Relaxed crystal structures

ZnSnO2 (C2/m), relaxed in r2SCANh:
{"group": "C2/m", "cell": {"a": 16.077, "b": 3.37, "c": 11.897, "beta": 130.98}, "sites": [["Zn", "4i", 0.0849, 0, 0.1937], ["Zn", "4i", 0.1843, 0, 0.5893], ["Sn", "4i", 0.3216, 0, 0.9444], ["Sn", "4i", 0.4851, 0, 0.3325], ["O", "4i", 0.0749, 0, 0.9754], ["O", "4i", 0.0884, 0, 0.3665], ["O", "4i", 0.3351, 0, 0.774], ["O", "4i", 0.3922, 0, 0.4352]]}

Ca4ZnO5 (I4), relaxed in r2SCANh:
{"group": "I4", "cell": {"a": 7.374, "c": 4.77}, "sites": [["Ca", "8c", 0.1011, 0.2965, 0], ["Zn", "2a", 0, 0, 0.4657], ["O", "2a", 0, 0, 0.0357], ["O", "8c", 0.0939, 0.2886, 0.5034]]}

Ca4ZnO5 (R-3m), relaxed in r2SCANh:
{"group": "R-3m", "cell": {"a": 3.321, "c": 40.152}, "sites": [["Zn", "3a", 0, 0, 0], ["Ca", "6c", 0, 0, 0.2015], ["Ca", "6c", 0, 0, 0.3956], ["O", "6c", 0, 0, 0.0971], ["O", "6c", 0, 0, 0.3049], ["O", "3b", 0, 0, 0.5]]}

Mg2ZnO3 (P-3m1), relaxed in r2SCANh:
{"group": "P-3m1", "cell": {"a": 2.982, "c": 7.287}, "sites": [["Mg", "2d", "1/3", "2/3", 0.3341], ["Zn", "1a", 0, 0, 0], ["O", "1b", 0, 0, 0.5], ["O", "2d", "1/3", "2/3", 0.8284]]}

CdZn2O3 (Cc), relaxed in r2SCANh:
{"group": "Cc", "cell": {"a": 5.75, "b": 10.059, "c": 5.704, "beta": 108.59}, "sites": [["Cd", "4a", 0, 0.0878, 0], ["Zn", "4a", 0.0002, 0.4177, 0.006], ["Zn", "4a", 0.0016, 0.2557, 0.5072], ["O", "4a", 0.0993, 0.4188, 0.3711], ["O", "4a", 0.1401, 0.2669, 0.8736], ["O", "4a", 0.1424, 0.0981, 0.4023]]}
